Relaxed crystal structures

RbBaFe4As4 (P4/mmm), relaxed in r2SCAN:
{"group": "P4/mmm", "cell": {"a": 3.993, "c": 13.925}, "sites": [["Rb", "1a", 0, 0, 0], ["Ba", "1d", 0.5, 0.5, 0.5], ["Fe", "4i", 0, 0.5, 0.259], ["As", "2g", 0, 0, 0.3617], ["As", "2h", 0.5, 0.5, 0.1599]]}

BaFe2As2 (I4/mmm), relaxed in r2SCAN:
{"group": "I4/mmm", "cell": {"a": 4.038, "c": 13.198}, "sites": [["Ba", "2a", 0, 0, 0], ["Fe", "4d", 0, 0.5, 0.25], ["As", "4e", 0, 0, 0.3546]]}

BaFe2As2 (I4/mmm), relaxed in PBE:
{"group": "I4/mmm", "cell": {"a": 3.975, "c": 12.9}, "sites": [["Ba", "2a", 0, 0, 0], ["Fe", "4d", 0, 0.5, 0.25], ["As", "4e", 0, 0, 0.3511]]}

KFe2As2 (I4/mmm), relaxed in r2SCAN:
{"group": "I4/mmm", "cell": {"a": 3.947, "c": 13.91}, "sites": [["K", "2a", 0, 0, 0], ["Fe", "4d", 0, 0.5, 0.25], ["As", "4e", 0, 0, 0.3495]]}

KMnFeAs2 (Cccm), relaxed in r2SCAN:
{"group": "Cccm", "cell": {"a": 13.928, "b": 5.737, "c": 5.701}, "sites": [["K", "4f", 0.25, 0.75, 0], ["Fe", "4a", 0, 0, 0.25], ["Mn", "4b", 0, 0.5, 0.25], ["As", "8l", 0.1017, 0.2325, 0]]}

ThFeAsN (P4/nmm), relaxed in r2SCAN:
{"group": "P4/nmm", "origin": 2, "cell": {"a": 4.059, "c": 8.803}, "sites": [["Th", "2c", 0.25, 0.25, 0.1317], ["Fe", "2b", 0.75, 0.25, 0.5], ["As", "2c", 0.25, 0.25, 0.6556], ["N", "2a", 0.75, 0.25, 0]]}

BaFeAsH (P4/nmm), relaxed in r2SCAN:
{"group": "P4/nmm", "origin": 2, "cell": {"a": 4.164, "c": 9.51}, "sites": [["Ba", "2c", 0.25, 0.25, 0.1681], ["Fe", "2b", 0.75, 0.25, 0.5], ["As", "2c", 0.25, 0.25, 0.6407], ["H", "2a", 0.75, 0.25, 0]]}

LaFeAsN (P4/nmm), relaxed in r2SCAN:
{"group": "P4/nmm", "origin": 2, "cell": {"a": 4.107, "c": 9.324}, "sites": [["La", "2c", 0.25, 0.25, 0.1258], ["Fe", "2b", 0.75, 0.25, 0.5], ["As", "2c", 0.25, 0.25, 0.6396], ["N", "2a", 0.75, 0.25, 0]]}

CsMnFeAs2 (Cccm), relaxed in r2SCAN:
{"group": "Cccm", "cell": {"a": 15.183, "b": 5.823, "c": 5.787}, "sites": [["Cs", "4f", 0.25, 0.75, 0], ["Fe", "4a", 0, 0, 0.25], ["Mn", "4b", 0, 0.5, 0.25], ["As", "8l", 0.0914, 0.2319, 0]]}

Cs3Mn2Fe4As6 (Fmmm), relaxed in r2SCAN:
{"group": "Fmmm", "cell": {"a": 5.774, "b": 17.295, "c": 15.162}, "sites": [["Cs", "4a", 0, 0, 0], ["Cs", "8h", 0, 0.3333, 0], ["Mn", "8f", 0.25, 0.25, 0.25], ["Fe", "16k", 0.25, 0.0818, 0.25], ["As", "8i", 0, 0, 0.3392], ["As", "16m", 0, 0.3401, 0.3411]]}

Cs3Mn2Fe4As6 (Immm), relaxed in r2SCAN:
{"group": "Immm", "cell": {"a": 12.202, "b": 4.094, "c": 15.149}, "sites": [["Cs", "2a", 0, 0, 0], ["Cs", "4e", 0.336, 0, 0], ["Mn", "4j", 0.5, 0, 0.2497], ["Fe", "8m", 0.1663, 0, 0.2488], ["As", "4i", 0, 0, 0.3404], ["As", "8m", 0.3277, 0, 0.34]]}

Cs3Mn2Fe4As6 (Immm), relaxed in PBE:
{"group": "Immm", "cell": {"a": 12.034, "b": 4.011, "c": 15.187}, "sites": [["Cs", "2a", 0, 0, 0], ["Cs", "4e", 0.3345, 0, 0], ["Mn", "4j", 0.5, 0, 0.2493], ["Fe", "8m", 0.1664, 0, 0.2502], ["As", "4i", 0, 0, 0.34], ["As", "8m", 0.3294, 0, 0.3381]]}
